Relaxed point defects in Cd5S12Li12Hg (C2)

Each is one defect in a periodic cell, named by the atoms that it adds and removes. Nearby atoms may have rearranged, and its site needn't be the most stable one. Unless it was free, the lattice is the bulk crystal's, which may come from another functional.

One S vacancy (Cd40Hg8Li96S95, charge +2), loosely relaxed in r2SCAN+rVV10:
239
Lattice="0 -11.5415 0 11.4465 -5.7708 0.1035 -0.2532 0 35.2342" pbc="T T T"
S 4.275 -12.977 1.512
S 1.416 -4.335 1.517
S 10.01 -12.988 1.566
S 7.14 -10.101 1.569
S 4.277 -7.221 1.563
S 10.002 -7.214 1.631
S 7.147 -4.335 1.566
Cd 2.842 -5.735 3.041
Cd 8.537 -11.519 3.09
Cd 5.739 -8.655 3.065
Cd 11.413 -8.704 3.121
Cd 8.518 -5.777 3.095
Cd 5.719 -2.911 3.059
Cd 3.176 -11.894 3.408
Cd 11.072 -14.079 3.488
S 9.948 -15.923 4.635
S 7.118 -12.984 4.565
S 4.288 -10.05 4.584
S 9.968 -10.122 4.61
S 1.441 -7.181 4.566
S 7.114 -7.214 4.589
S 4.257 -4.311 4.557
S 1.327 -1.479 4.57
Cd 5.725 -11.537 6.14
Cd 2.802 -8.669 6.139
Cd 8.535 -8.651 6.135
Cd 5.663 -5.775 6.11
Cd 2.805 -2.927 6.122
Cd 11.398 -17.303 6.217
Cd 8.481 -14.434 6.163
Cd 11.392 -11.504 6.199
S 4.223 -12.974 7.626
S 1.361 -10.099 7.644
S 9.948 -12.994 7.678
S 7.102 -10.09 7.681
S 4.224 -7.209 7.651
S 9.947 -7.216 7.7
S 1.36 -4.328 7.653
S 7.068 -4.338 7.681
Li 2.788 -11.543 8.939
Li 2.783 -5.773 8.945
Li 11.359 -14.424 9.017
Li 8.512 -11.547 8.981
Li 5.646 -8.653 8.957
Li 11.363 -8.652 9.022
Li 8.501 -5.774 8.983
Li 5.634 -2.881 8.954
Li 5.645 -11.537 9.131
Li 2.785 -8.649 9.121
Li 5.637 -5.772 9.134
Li 2.783 -2.876 9.115
Li 8.498 -14.432 9.158
Li 11.359 -11.55 9.193
Li 8.507 -8.656 9.159
Li 11.357 -5.777 9.2
S 9.921 -15.869 10.447
S 7.062 -12.984 10.415
S 4.203 -10.098 10.394
S 9.924 -10.1 10.448
S 1.337 -7.214 10.373
S 7.063 -7.213 10.42
S 4.2 -4.325 10.396
S 1.341 -1.439 10.373
Li 2.76 -11.542 11.808
Li 5.622 -8.658 11.83
Li 2.759 -5.771 11.808
Li 5.622 -2.887 11.829
Li 8.481 -14.421 11.897
Li 11.342 -14.43 11.886
Li 5.622 -11.537 11.871
Li 8.481 -11.544 11.855
Li 11.343 -11.535 11.928
Li 2.759 -8.651 11.851
Li 8.482 -8.651 11.897
Li 11.344 -8.659 11.886
Li 5.621 -5.765 11.871
Li 8.481 -5.773 11.856
Li 11.344 -5.764 11.929
Li 2.759 -2.88 11.85
S 4.189 -12.982 13.209
S 1.326 -10.097 13.186
S 7.049 -10.098 13.234
S 4.188 -7.212 13.209
S 1.326 -4.326 13.186
S 7.049 -4.326 13.234
S 9.91 -12.983 13.261
S 9.911 -7.212 13.261
Li 5.678 -14.378 14.65
Li 2.816 -11.492 14.626
Li 2.816 -8.7 14.638
Li -0.047 -8.606 14.6
Li 5.677 -8.607 14.649
Li -0.047 -5.815 14.612
Li 2.816 -5.722 14.626
Li 2.816 -2.929 14.638
Li -0.046 -2.836 14.6
Li -0.047 -0.044 14.613
Li 8.538 -14.471 14.687
Li 5.677 -11.586 14.661
Li 8.538 -11.491 14.676
Li 8.538 -8.7 14.687
Li 5.677 -5.815 14.661
Li 8.538 -5.721 14.675
S 7.151 -12.982 15.926
S 4.29 -10.096 15.901
S 1.427 -7.211 15.876
S 7.151 -7.211 15.925
S 4.29 -4.326 15.901
S 1.427 -1.44 15.876
S 10.011 -15.867 15.952
S 10.011 -10.096 15.953
Hg -0.123 -7.218 17.626
Hg -0.122 -1.447 17.626
Hg 5.601 -12.987 17.677
Hg 2.74 -10.102 17.652
Hg 8.462 -10.102 17.703
Hg 5.602 -7.217 17.677
Hg 2.74 -4.332 17.652
Hg 8.462 -4.331 17.703
S 4.04 -12.984 19.409
S 1.178 -10.099 19.383
S 6.901 -10.099 19.435
S 4.041 -7.214 19.409
S 1.178 -4.328 19.383
S 6.901 -4.328 19.435
S 9.762 -12.985 19.462
S 9.762 -7.214 19.462
Li 8.375 -14.475 20.715
Li 5.514 -14.379 20.7
Li 5.513 -11.59 20.689
Li 11.236 -11.589 20.74
Li 2.652 -11.493 20.673
Li 8.374 -11.493 20.726
Li 2.652 -8.704 20.662
Li 8.375 -8.704 20.715
Li 5.513 -8.608 20.7
Li 5.513 -5.819 20.689
Li 11.236 -5.818 20.74
Li 2.652 -5.723 20.672
Li 8.375 -5.722 20.726
Li 2.652 -2.933 20.662
Li 11.237 -14.378 20.752
Li 11.236 -8.607 20.751
S 7.003 -12.985 22.128
S 4.142 -10.1 22.101
S 1.28 -7.214 22.074
S 7.003 -7.214 22.127
S 4.142 -4.329 22.1
S 1.28 -1.443 22.074
S 9.865 -15.87 22.153
S 9.865 -10.099 22.152
Li -0.153 -11.538 23.425
Li -0.153 -5.767 23.424
Li 2.709 -2.881 23.449
Li 5.57 -14.431 23.521
Li 8.433 -14.423 23.504
Li 2.708 -11.546 23.494
Li 5.57 -11.538 23.478
Li 8.432 -11.545 23.546
Li -0.153 -8.659 23.469
Li 2.709 -8.652 23.451
Li 5.57 -8.66 23.521
Li 8.432 -8.652 23.503
Li 2.709 -5.775 23.493
Li 5.571 -5.767 23.478
Li 8.431 -5.774 23.547
Li -0.154 -2.889 23.467
S 4.128 -12.985 24.917
S 1.268 -10.099 24.889
S 6.991 -10.099 24.941
S 4.131 -7.215 24.917
S 1.268 -4.329 24.887
S 6.991 -4.329 24.942
S 9.853 -12.984 24.969
S 9.851 -7.213 24.969
Li 8.411 -14.428 26.243
Li -0.174 -11.541 26.163
Li 5.552 -11.544 26.216
Li 2.691 -8.66 26.189
Li 8.411 -8.658 26.243
Li -0.17 -5.771 26.162
Li 5.552 -5.772 26.218
Li 2.688 -2.889 26.186
Li -0.173 -8.659 26.338
Li -0.173 -2.886 26.333
Li 5.549 -14.43 26.389
Li 2.687 -11.541 26.364
Li 8.411 -11.54 26.414
Li 5.553 -8.658 26.391
Li 2.686 -5.772 26.36
Li 8.408 -5.77 26.418
S 1.248 -7.218 27.635
S 1.243 -1.443 27.634
S 9.828 -15.868 27.718
S 6.969 -12.985 27.684
S 4.111 -10.101 27.666
S 9.833 -10.097 27.712
S 6.969 -7.215 27.696
S 4.105 -4.332 27.66
Cd 8.38 -14.422 29.241
Cd 5.532 -11.547 29.213
Cd 2.679 -8.642 29.183
Cd 8.405 -8.644 29.241
Cd 5.509 -5.781 29.218
Cd 2.677 -2.871 29.176
Cd 11.234 -11.559 29.256
Cd 11.233 -5.784 29.259
S 4.093 -12.999 30.737
S 1.217 -10.097 30.68
S 1.222 -4.328 30.668
S 9.793 -12.984 30.796
S 6.98 -10.119 30.751
S 4.08 -7.223 30.768
S 9.8 -7.201 30.818
S 6.914 -4.31 30.757
Cd 2.632 -11.529 32.14
Cd -0.216 -8.67 32.118
Cd -0.219 -2.928 32.136
Cd 5.558 -8.667 32.193
Cd 8.305 -5.754 32.222
Cd 2.626 -5.734 32.163
Cd 5.49 -2.887 32.245
Cd 8.371 -11.546 32.275
S 4.082 -10.151 33.728
S 1.139 -7.19 33.697
S 1.255 -1.475 33.692
S 9.752 -15.817 33.779
S 6.92 -12.995 33.783
S 9.78 -10.08 33.82
S 6.916 -7.21 33.796
S 4.058 -4.359 33.758
Cd 2.963 -8.305 34.869
Cd 10.852 -6.133 34.953
Cd -0.253 -5.735 35.217
Cd 2.614 -2.935 35.245
Cd 8.295 -14.43 35.3
Cd 5.515 -11.547 35.271
Cd 8.308 -8.676 35.302
Cd 5.499 -5.753 35.274

One S vacancy (Cd40Hg8Li96S95, charge +1, atomic moments summing to 0.4 μB), relaxed in r2SCAN+rVV10:
239
Lattice="0 -11.5415 0 11.4465 -5.7708 0.1035 -0.2532 0 35.2342" pbc="T T T"
Cd 2.877 -2.893 0.04
Cd 8.546 -14.437 0.095
Cd 5.764 -11.532 0.074
Cd 11.431 -11.534 0.119
Cd 8.618 -8.632 0.096
Cd 5.693 -5.791 0.073
S 4.191 -12.873 1.547
S 1.418 -4.329 1.52
S 10.094 -13.098 1.599
S 7.224 -10.127 1.585
S 4.259 -7.267 1.59
S 10.025 -7.161 1.641
S 7.063 -4.301 1.584
Cd 2.714 -11.419 3.001
Cd 0.096 -8.781 2.977
Cd -0.014 -2.897 3.033
Cd 5.622 -14.352 3.061
Cd 8.64 -11.616 3.086
Cd 5.754 -8.705 3.079
Cd 2.826 -5.756 3.061
Cd 8.506 -5.724 3.104
S 4.221 -10.094 4.521
S 1.409 -7.266 4.498
S 1.378 -1.393 4.501
S 10.012 -15.877 4.576
S 7.119 -12.983 4.564
S 9.995 -10.118 4.602
S 7.119 -7.215 4.582
S 4.242 -4.31 4.552
Cd -0.03 -5.798 6.013
Cd 2.8 -2.851 6.04
Cd 8.551 -14.422 6.086
Cd 5.664 -11.538 6.058
Cd 2.828 -8.655 6.075
Cd 8.548 -8.665 6.102
Cd 5.671 -5.757 6.075
Cd 11.386 -5.764 6.155
S 4.232 -12.977 7.625
S 1.375 -10.099 7.615
S 7.084 -10.101 7.644
S 4.24 -7.207 7.635
S 1.375 -4.329 7.582
S 7.113 -4.328 7.645
S 9.965 -12.991 7.677
S 9.958 -7.221 7.689
Li 5.663 -14.424 8.919
Li 2.796 -11.54 8.913
Li 8.515 -11.544 8.945
Li 5.656 -8.655 8.934
Li 2.796 -5.763 8.902
Li -0.064 -2.892 8.877
Li 11.381 -14.427 8.991
Li 8.521 -5.772 8.96
Li 8.521 -14.43 9.12
Li 5.654 -11.54 9.094
Li 11.378 -11.541 9.143
Li 2.795 -8.653 9.083
Li 8.511 -8.66 9.124
Li 5.662 -5.769 9.098
Li 2.797 -2.887 9.066
Li 11.38 -5.776 9.161
S 7.079 -12.983 10.416
S 4.217 -10.097 10.399
S 9.938 -10.1 10.442
S 1.355 -7.207 10.37
S 7.079 -7.213 10.422
S 4.22 -4.325 10.39
S 1.357 -1.447 10.37
S 9.941 -15.87 10.451
Li -0.083 -11.537 11.809
Li 2.778 -11.544 11.797
Li 8.5 -11.545 11.842
Li -0.084 -8.657 11.77
Li 5.639 -8.658 11.822
Li 2.777 -8.649 11.835
Li -0.085 -5.764 11.804
Li 2.779 -5.771 11.793
Li 8.501 -5.773 11.848
Li -0.085 -2.889 11.768
Li 2.779 -2.88 11.83
Li 5.64 -2.886 11.816
Li 8.501 -14.421 11.882
Li 5.64 -11.536 11.856
Li 8.502 -8.651 11.883
Li 5.639 -5.764 11.857
S 4.207 -12.983 13.22
S 1.345 -10.097 13.196
S 7.069 -10.097 13.245
S 4.206 -7.21 13.22
S 1.345 -4.326 13.194
S 7.067 -4.326 13.245
S 9.929 -12.982 13.272
S 9.93 -7.213 13.273
Li 5.696 -14.377 14.649
Li 2.836 -11.492 14.625
Li 2.835 -8.7 14.635
Li -0.027 -8.606 14.599
Li -0.027 -5.815 14.608
Li 2.835 -5.721 14.625
Li 2.835 -2.93 14.634
Li -0.026 -2.836 14.599
Li -0.027 -0.045 14.61
Li 8.557 -14.471 14.685
Li 5.697 -11.586 14.66
Li 8.558 -11.492 14.675
Li 8.558 -8.701 14.686
Li 5.697 -8.606 14.65
Li 5.696 -5.815 14.66
Li 8.558 -5.721 14.676
S 7.168 -12.982 15.942
S 4.307 -10.096 15.916
S 1.444 -7.211 15.89
S 7.168 -7.211 15.942
S 4.306 -4.325 15.916
S 1.445 -1.44 15.891
S 10.029 -15.867 15.967
S 10.03 -10.097 15.968
Hg 2.738 -10.102 17.646
Hg -0.125 -7.218 17.621
Hg 2.738 -4.331 17.647
Hg -0.124 -1.447 17.621
Hg 5.6 -12.988 17.673
Hg 8.461 -10.103 17.698
Hg 5.6 -7.217 17.673
Hg 8.46 -4.332 17.698
S 4.024 -12.986 19.397
S 9.747 -12.986 19.45
S 1.162 -10.101 19.371
S 6.886 -10.101 19.423
S 4.024 -7.216 19.397
S 9.747 -7.215 19.449
S 1.162 -4.33 19.372
S 6.886 -4.33 19.424
Li 8.357 -14.476 20.708
Li 5.495 -14.381 20.691
Li 11.219 -14.381 20.744
Li 5.495 -11.591 20.681
Li 11.219 -11.59 20.734
Li 2.634 -11.496 20.665
Li 8.357 -11.495 20.718
Li 2.634 -8.705 20.656
Li 8.357 -8.705 20.708
Li 5.496 -8.61 20.691
Li 11.219 -8.61 20.743
Li 5.495 -5.82 20.681
Li 11.219 -5.819 20.734
Li 2.634 -5.725 20.665
Li 8.357 -5.725 20.718
Li 2.634 -2.934 20.656
S 9.847 -15.872 22.143
S 6.985 -12.987 22.116
S 4.124 -10.102 22.09
S 9.848 -10.101 22.142
S 1.263 -7.216 22.065
S 6.986 -7.216 22.116
S 4.123 -4.331 22.09
S 1.262 -1.445 22.065
Li 8.414 -14.424 23.505
Li 2.691 -11.548 23.494
Li 5.553 -11.54 23.479
Li 8.414 -11.547 23.545
Li 11.276 -11.539 23.532
Li 2.691 -8.654 23.453
Li 5.553 -8.662 23.519
Li 8.415 -8.654 23.506
Li 2.691 -5.776 23.493
Li 5.553 -5.769 23.48
Li 8.414 -5.777 23.545
Li 11.276 -5.768 23.531
Li 2.691 -2.884 23.454
Li 5.552 -2.892 23.519
Li 11.276 -14.432 23.572
Li 11.276 -8.661 23.571
S 4.113 -12.988 24.91
S 1.252 -10.101 24.886
S 6.976 -10.101 24.936
S 4.114 -7.216 24.91
S 1.252 -4.33 24.885
S 6.975 -4.331 24.936
S 9.837 -12.985 24.962
S 9.836 -7.216 24.962
Li 5.536 -11.547 26.233
Li 2.675 -8.659 26.207
Li -0.188 -5.772 26.185
Li 5.537 -5.777 26.239
Li 2.675 -2.892 26.211
Li -0.188 -0.004 26.182
Li 8.398 -14.43 26.259
Li 8.397 -8.659 26.265
Li -0.189 -2.888 26.349
Li 2.673 -11.546 26.377
Li 8.398 -11.543 26.43
Li -0.188 -8.656 26.352
Li 5.537 -8.659 26.402
Li 2.675 -5.773 26.375
Li 8.395 -5.774 26.429
Li 5.534 -2.89 26.402
S 1.232 -7.212 27.648
S 1.233 -1.452 27.648
S 9.816 -15.872 27.723
S 6.956 -12.988 27.696
S 4.096 -10.103 27.67
S 9.815 -10.096 27.73
S 6.956 -7.217 27.705
S 4.098 -4.337 27.678
Cd 5.523 -11.537 29.248
Cd 2.663 -8.647 29.216
Cd -0.205 -5.76 29.201
Cd 2.654 -2.892 29.226
Cd 8.37 -14.43 29.275
Cd 8.376 -8.652 29.289
Cd 5.519 -5.772 29.263
Cd 11.232 -5.777 29.293
S 1.213 -10.101 30.709
S 1.213 -4.327 30.749
S 4.087 -12.998 30.753
S 9.787 -12.975 30.804
S 6.928 -10.097 30.797
S 4.072 -7.219 30.773
S 9.803 -7.21 30.824
S 6.946 -4.336 30.8
Cd 2.643 -11.536 32.195
Cd 2.619 -5.783 32.247
Cd -0.216 -2.87 32.228
Cd 11.204 -14.436 32.272
Cd 8.358 -11.531 32.303
Cd 5.495 -8.654 32.284
Cd 8.357 -5.777 32.315
Cd 5.491 -2.9 32.277
S 9.788 -15.846 33.846
S 6.911 -12.987 33.803
S 4.042 -10.129 33.791
S 9.786 -10.089 33.834
S 1.149 -7.238 33.753
S 6.91 -7.215 33.828
S 4.039 -4.345 33.781
S 1.227 -1.415 33.759
Cd 2.692 -8.566 35.171
Cd 11.134 -5.835 35.274

One Li vacancy (Cd40Hg8Li95S96, charge -1), relaxed in r2SCAN+rVV10:
239
Lattice="0 -11.5415 0 11.4465 -5.7708 0.1035 -0.2532 0 35.2342" pbc="T T T"
Cd 2.854 -8.663 0.035
Cd 0.001 -5.773 0.026
Cd 2.862 -2.882 0.033
Cd 0.002 -0.002 0.02
Cd 8.59 -14.432 0.087
Cd 5.716 -11.549 0.059
Cd 8.597 -8.652 0.09
Cd 5.736 -5.765 0.059
S 4.27 -12.982 1.545
S 1.418 -10.101 1.523
S 7.149 -10.109 1.548
S 4.273 -7.202 1.521
S 1.409 -4.304 1.516
S 10.013 -13.007 1.597
S 10.004 -7.212 1.601
S 7.153 -4.332 1.572
Cd 5.697 -8.654 3.039
Cd 2.842 -5.748 3.034
Cd 2.813 -11.556 3.074
Cd 8.554 -11.562 3.089
Cd -0.022 -8.67 3.056
Cd 8.583 -5.756 3.128
Cd 5.699 -2.885 3.068
Cd 11.416 -8.644 3.16
S 4.267 -10.097 4.523
S 1.4 -7.184 4.51
S 7.1 -7.213 4.549
S 10.013 -15.897 4.647
S 7.111 -12.992 4.582
S 9.966 -10.124 4.59
S 4.258 -4.32 4.555
S 1.355 -1.415 4.568
Cd 2.834 -8.634 6.026
Cd 2.788 -2.887 6.048
Cd 8.555 -14.424 6.099
Cd 5.643 -11.552 6.077
Cd 11.394 -11.539 6.141
Cd 8.506 -8.674 6.079
Cd 5.7 -5.756 6.077
Cd 11.396 -5.77 6.315
S 4.199 -12.986 7.637
S 1.427 -10.025 7.565
S 9.889 -7.285 7.641
S 4.255 -7.194 7.629
S 1.36 -4.324 7.62
S 9.954 -12.987 7.697
S 7.06 -10.117 7.656
S 7.118 -4.326 7.664
Li 2.624 -11.58 8.883
Li 8.496 -11.535 8.936
Li 5.646 -8.655 8.92
Li 2.796 -5.775 8.884
Li 8.671 -5.729 8.937
Li 5.647 -2.884 8.899
Li -0.043 -2.758 8.863
Li 11.335 -14.554 8.966
Li 2.776 -8.659 9.033
Li 8.489 -14.4 9.132
Li 5.59 -11.535 9.077
Li 11.368 -11.542 9.14
Li 8.514 -8.652 9.087
Li 5.7 -5.776 9.078
Li 2.801 -2.911 9.08
S 7.034 -12.958 10.426
S 4.191 -10.09 10.403
S 1.344 -7.207 10.372
S 7.076 -7.219 10.428
S 4.235 -4.351 10.4
S 1.415 -1.525 10.411
S 9.852 -15.785 10.487
S 9.924 -10.103 10.451
Li 11.351 -5.766 11.588
Li -0.069 -2.893 11.725
Li 11.315 -14.423 11.829
Li 2.758 -11.579 11.751
Li 5.608 -11.524 11.83
Li 8.481 -11.532 11.814
Li 2.752 -8.655 11.784
Li 5.624 -8.657 11.783
Li 8.494 -8.646 11.838
Li 2.766 -5.784 11.762
Li 5.639 -5.778 11.829
Li 8.49 -5.739 11.802
Li 2.784 -2.905 11.816
Li 5.623 -2.887 11.793
Li 8.464 -14.397 11.866
Li 11.347 -11.537 11.883
S 4.202 -12.988 13.238
S 1.324 -10.095 13.153
S 7.046 -10.095 13.249
S 4.192 -7.213 13.222
S 9.911 -7.212 13.231
S 1.335 -4.345 13.211
S 9.904 -12.966 13.29
S 7.037 -4.322 13.264
Li -0.042 -8.616 14.547
Li -0.052 -2.824 14.539
Li -0.048 -0.051 14.467
Li 5.68 -14.373 14.633
Li 5.681 -11.592 14.635
Li 2.808 -11.48 14.568
Li 2.808 -8.714 14.574
Li 8.545 -8.693 14.63
Li 5.677 -8.603 14.617
Li -0.046 -5.82 14.591
Li 5.676 -5.817 14.632
Li 2.818 -5.728 14.6
Li 8.546 -5.728 14.622
Li 2.812 -2.932 14.614
Li 8.544 -14.477 14.66
Li 8.539 -11.477 14.65
S 4.281 -10.097 15.902
S 1.427 -7.23 15.886
S 7.154 -7.212 15.936
S 4.287 -4.328 15.922
S 1.41 -1.421 15.856
S 10.021 -15.888 15.952
S 7.161 -12.979 15.951
S 10.014 -10.079 15.962
Hg 2.708 -10.103 17.623
Hg 2.709 -4.333 17.638
Hg 5.581 -12.985 17.666
Hg 11.297 -13.004 17.71
Hg 8.439 -10.09 17.683
Hg 5.576 -7.216 17.656
Hg 11.285 -7.196 17.684
Hg 8.439 -4.338 17.67
S 4.044 -12.987 19.427
S 1.186 -10.098 19.399
S 4.048 -7.212 19.425
S 1.182 -4.331 19.406
S 6.912 -4.328 19.443
S 9.77 -12.987 19.479
S 6.907 -10.099 19.45
S 9.773 -7.212 19.469
Li 8.38 -14.475 20.722
Li 5.518 -14.383 20.706
Li 5.516 -11.588 20.699
Li 2.655 -11.495 20.681
Li 8.378 -11.496 20.732
Li 2.657 -8.701 20.671
Li 8.379 -8.7 20.72
Li 5.518 -8.61 20.708
Li 5.52 -5.814 20.696
Li 11.241 -5.817 20.746
Li 2.655 -5.726 20.685
Li 8.38 -5.726 20.728
Li 2.654 -2.933 20.676
Li 11.241 -14.382 20.762
Li 11.239 -11.59 20.751
Li 11.24 -8.608 20.753
S 7.004 -12.986 22.137
S 4.143 -10.099 22.113
S 1.281 -7.216 22.088
S 7.005 -7.213 22.137
S 4.144 -4.33 22.114
S 1.281 -1.443 22.086
S 9.866 -15.872 22.164
S 9.865 -10.098 22.163
Li 5.57 -14.431 23.543
Li 8.432 -14.424 23.529
Li -0.154 -11.539 23.451
Li 2.708 -11.545 23.517
Li 5.57 -11.539 23.504
Li -0.154 -8.661 23.492
Li 2.708 -8.654 23.479
Li 5.57 -8.659 23.542
Li 8.432 -8.653 23.528
Li -0.154 -5.767 23.452
Li 2.708 -5.775 23.518
Li 5.57 -5.768 23.504
Li -0.154 -2.889 23.489
Li 2.708 -2.882 23.479
Li 8.431 -11.545 23.567
Li 8.431 -5.774 23.567
S 4.129 -12.985 24.922
S 1.267 -10.1 24.896
S 6.991 -10.099 24.947
S 4.13 -7.215 24.922
S 1.267 -4.329 24.895
S 6.991 -4.329 24.947
S 9.852 -12.985 24.973
S 9.852 -7.214 24.973
Li -0.173 -11.544 26.209
Li 2.689 -8.658 26.236
Li -0.173 -5.773 26.21
Li 2.689 -2.888 26.236
Li 8.412 -14.429 26.287
Li 5.551 -11.543 26.262
Li 8.412 -8.658 26.287
Li 5.551 -5.773 26.262
Li 5.55 -14.428 26.424
Li 2.687 -11.543 26.399
Li 8.411 -11.543 26.449
Li -0.174 -8.657 26.372
Li 5.55 -8.657 26.424
Li 2.687 -5.772 26.398
Li 8.411 -5.772 26.45
Li -0.174 -2.887 26.371
S 1.246 -7.215 27.645
S 1.246 -1.445 27.644
S 9.831 -15.871 27.721
S 6.97 -12.985 27.696
S 4.108 -10.1 27.67
S 9.831 -10.101 27.721
S 6.97 -7.216 27.696
S 4.108 -4.33 27.67
Cd -0.197 -11.542 29.22
Cd 2.666 -8.655 29.246
Cd -0.197 -5.771 29.221
Cd 2.664 -2.887 29.246
Cd 8.389 -14.426 29.298
Cd 5.527 -11.541 29.272
Cd 8.388 -8.657 29.298
Cd 5.526 -5.772 29.272
S 1.219 -10.097 30.728
S 1.221 -4.332 30.731
S 4.082 -12.984 30.755
S 9.805 -12.983 30.808
S 6.945 -10.101 30.784
S 4.083 -7.214 30.758
S 9.808 -7.218 30.806
S 6.945 -4.331 30.781
Cd -0.225 -8.655 32.233
Cd -0.223 -2.889 32.234
Cd 5.501 -14.428 32.28
Cd 2.635 -11.542 32.254
Cd 8.362 -11.542 32.314
Cd 5.501 -8.657 32.285
Cd 2.639 -5.773 32.261
Cd 8.366 -5.773 32.307
S 1.189 -7.21 33.741
S 1.19 -1.44 33.737
S 9.782 -15.875 33.817
S 6.916 -12.989 33.792
S 4.053 -10.099 33.762
S 9.783 -10.103 33.82
S 6.921 -7.215 33.789
S 4.056 -4.326 33.765
